Relaxed structures from a DFT study of Ge (Fd-3m); in shear on (111) along [1-10]

They can include metastable forms, forms that only their symmetry keeps from distorting, and reference structures, such as a clean host or a free molecule. Many lattices were held, and may come from another functional.

The crystal (Ge), relaxed in r2SCAN with its shear strain held at 1.4% and its other strains free:
{"group": "P-1", "cell": {"a": 3.996, "b": 4.013, "c": 4.017, "alpha": 119.6, "beta": 119.74, "gamma": 90.39}, "sites": [["Ge", "2i", 0.1245, 0.3744, 0.2494]]}

The crystal (Ge), relaxed in r2SCAN with its shear strain held at 3.5% and its other strains free:
{"group": "P-1", "cell": {"a": 3.966, "b": 4.005, "c": 4.014, "alpha": 119.67, "beta": 118.63, "gamma": 91.01}, "sites": [["Ge", "2i", 0.1252, 0.375, 0.2488]]}

The crystal (Ge), relaxed in r2SCAN with its shear strain held at 7% and its other strains free:
{"group": "P-1", "cell": {"a": 3.923, "b": 3.994, "c": 4.005, "alpha": 119.28, "beta": 117.14, "gamma": 92.27}, "sites": [["Ge", "2i", 0.1257, 0.3751, 0.2478]]}

The crystal (Ge), relaxed in r2SCAN with its shear strain held at 10.5% and its other strains free:
{"group": "P-1", "cell": {"a": 3.886, "b": 3.983, "c": 3.994, "alpha": 118.83, "beta": 115.58, "gamma": 93.67}, "sites": [["Ge", "2i", 0.1266, 0.3753, 0.247]]}

The crystal (Ge), relaxed in r2SCAN with its shear strain held at 14% and its other strains free:
{"group": "P-1", "cell": {"a": 3.855, "b": 3.971, "c": 3.978, "alpha": 118.35, "beta": 113.94, "gamma": 95.26}, "sites": [["Ge", "2i", 0.1278, 0.3758, 0.2461]]}

The crystal (Ge), relaxed in r2SCAN with its shear strain held at 17.5% and its other strains free:
{"group": "P-1", "cell": {"a": 3.829, "b": 3.958, "c": 3.96, "alpha": 117.85, "beta": 96.97, "gamma": 112.22}, "sites": [["Ge", "2i", 0.3704, 0.2547, 0.1236]]}

The crystal (Ge), relaxed in r2SCAN with its shear strain held at 21% and its other strains free:
{"group": "P-1", "cell": {"a": 3.806, "b": 3.936, "c": 3.949, "alpha": 117.35, "beta": 98.8, "gamma": 110.46}, "sites": [["Ge", "2i", 0.3685, 0.2557, 0.1225]]}

The crystal (Ge), relaxed in r2SCAN with its shear strain held at 28% and its other strains free:
{"group": "P-1", "cell": {"a": 3.771, "b": 3.894, "c": 3.925, "alpha": 116.37, "beta": 102.63, "gamma": 106.91}, "sites": [["Ge", "2i", 0.3634, 0.2577, 0.1194]]}

The crystal (Ge), relaxed in r2SCAN with its shear strain held at 31.5% and its other strains free:
{"group": "P-1", "cell": {"a": 3.753, "b": 3.874, "c": 3.921, "alpha": 116.16, "beta": 104.37, "gamma": 105.04}, "sites": [["Ge", "2i", 0.3601, 0.2595, 0.1175]]}

The crystal (Ge), relaxed in r2SCAN with its shear strain held at 24.5% and its other strains free:
{"group": "P-1", "cell": {"a": 3.788, "b": 3.916, "c": 3.936, "alpha": 116.83, "beta": 100.7, "gamma": 108.71}, "sites": [["Ge", "2i", 0.3662, 0.2565, 0.121]]}

The crystal (Ge), relaxed in PBEsol with its shear strain held at 1.4% and its other strains free:
{"group": "P-1", "cell": {"a": 3.992, "b": 4.008, "c": 4.012, "alpha": 119.87, "beta": 119.46, "gamma": 90.39}, "sites": [["Ge", "2i", 0.1251, 0.375, 0.2495]]}

The crystal (Ge), relaxed in PBEsol with its shear strain held at 3.5% and its other strains free:
{"group": "P-1", "cell": {"a": 3.963, "b": 4.0, "c": 4.01, "alpha": 119.65, "beta": 118.63, "gamma": 91.04}, "sites": [["Ge", "2i", 0.1252, 0.375, 0.2487]]}

The crystal (Ge), relaxed in PBEsol with its shear strain held at 7% and its other strains free:
{"group": "P-1", "cell": {"a": 3.92, "b": 3.99, "c": 4.003, "alpha": 119.25, "beta": 117.16, "gamma": 92.29}, "sites": [["Ge", "2i", 0.1257, 0.3751, 0.2476]]}

The crystal (Ge), relaxed in PBEsol with its shear strain held at 10.5% and its other strains free:
{"group": "P-1", "cell": {"a": 3.883, "b": 3.977, "c": 3.989, "alpha": 118.79, "beta": 115.58, "gamma": 93.75}, "sites": [["Ge", "2i", 0.1268, 0.3755, 0.2467]]}

The crystal (Ge), relaxed in PBEsol with its shear strain held at 14% and its other strains free:
{"group": "P-1", "cell": {"a": 3.852, "b": 3.966, "c": 3.97, "alpha": 118.28, "beta": 113.92, "gamma": 95.39}, "sites": [["Ge", "2i", 0.1282, 0.3759, 0.2457]]}

The crystal (Ge), relaxed in PBEsol with its shear strain held at 17.5% and its other strains free:
{"group": "P-1", "cell": {"a": 3.825, "b": 3.948, "c": 3.953, "alpha": 117.76, "beta": 97.19, "gamma": 112.19}, "sites": [["Ge", "2i", 0.3699, 0.2552, 0.1231]]}

The crystal (Ge), relaxed in PBEsol with its shear strain held at 21% and its other strains free:
{"group": "P-1", "cell": {"a": 3.803, "b": 3.926, "c": 3.938, "alpha": 117.17, "beta": 99.13, "gamma": 110.46}, "sites": [["Ge", "2i", 0.3676, 0.2559, 0.1217]]}

The crystal (Ge), relaxed in PBEsol with its shear strain held at 24.5% and its other strains free:
{"group": "P-1", "cell": {"a": 3.785, "b": 3.904, "c": 3.923, "alpha": 116.59, "beta": 101.16, "gamma": 108.71}, "sites": [["Ge", "2i", 0.3651, 0.2567, 0.1199]]}

The crystal (Ge), relaxed in PBEsol with its shear strain held at 28% and its other strains free:
{"group": "P-1", "cell": {"a": 3.767, "b": 3.881, "c": 3.911, "alpha": 116.17, "beta": 103.13, "gamma": 106.9}, "sites": [["Ge", "2i", 0.3617, 0.2576, 0.1176]]}

The crystal (Ge), relaxed in PBEsol with its shear strain held at 22.54% and its other strains free:
{"group": "P-1", "cell": {"a": 3.794, "b": 3.916, "c": 3.932, "alpha": 116.91, "beta": 100.02, "gamma": 109.7}, "sites": [["Ge", "2i", 0.3666, 0.2563, 0.121]]}

The crystal (Ge), relaxed in RPBE with its shear strain held at 1.4% and its other strains free:
{"group": "P-1", "cell": {"a": 4.092, "b": 4.109, "c": 4.113, "alpha": 119.9, "beta": 119.46, "gamma": 90.38}, "sites": [["Ge", "2i", 0.125, 0.375, 0.2495]]}

The crystal (Ge), relaxed in RPBE with its shear strain held at 3.5% and its other strains free:
{"group": "P-1", "cell": {"a": 4.061, "b": 4.101, "c": 4.111, "alpha": 119.69, "beta": 118.63, "gamma": 91.01}, "sites": [["Ge", "2i", 0.1252, 0.375, 0.2488]]}

The crystal (Ge), relaxed in RPBE with its shear strain held at 7% and its other strains free:
{"group": "P-1", "cell": {"a": 4.017, "b": 4.09, "c": 4.104, "alpha": 119.31, "beta": 117.16, "gamma": 92.23}, "sites": [["Ge", "2i", 0.1257, 0.3751, 0.2478]]}

The crystal (Ge), relaxed in RPBE with its shear strain held at 10.5% and its other strains free:
{"group": "P-1", "cell": {"a": 3.977, "b": 4.081, "c": 4.092, "alpha": 118.91, "beta": 115.59, "gamma": 93.58}, "sites": [["Ge", "2i", 0.1265, 0.3752, 0.2467]]}

The crystal (Ge), relaxed in RPBE with its shear strain held at 14% and its other strains free:
{"group": "P-1", "cell": {"a": 3.945, "b": 4.074, "c": 4.076, "alpha": 118.48, "beta": 113.92, "gamma": 95.08}, "sites": [["Ge", "2i", 0.1278, 0.3754, 0.2457]]}

The crystal (Ge), relaxed in RPBE with its shear strain held at 17.5% and its other strains free:
{"group": "P-1", "cell": {"a": 3.917, "b": 4.057, "c": 4.063, "alpha": 117.99, "beta": 96.75, "gamma": 112.21}, "sites": [["Ge", "2i", 0.3707, 0.2552, 0.124]]}

The crystal (Ge), relaxed in RPBE with its shear strain held at 21% and its other strains free:
{"group": "P-1", "cell": {"a": 3.895, "b": 4.037, "c": 4.048, "alpha": 117.44, "beta": 98.59, "gamma": 110.5}, "sites": [["Ge", "2i", 0.3688, 0.2559, 0.1229]]}

The crystal (Ge), relaxed in RPBE with its shear strain held at 28% and its other strains free:
{"group": "P-1", "cell": {"a": 3.856, "b": 3.992, "c": 4.027, "alpha": 116.55, "beta": 102.31, "gamma": 106.9}, "sites": [["Ge", "2i", 0.3637, 0.2584, 0.1199]]}

The crystal (Ge), relaxed in RPBE with its shear strain held at 24.5% and its other strains free:
{"group": "P-1", "cell": {"a": 3.875, "b": 4.016, "c": 4.038, "alpha": 116.98, "beta": 100.43, "gamma": 108.72}, "sites": [["Ge", "2i", 0.3665, 0.257, 0.1215]]}
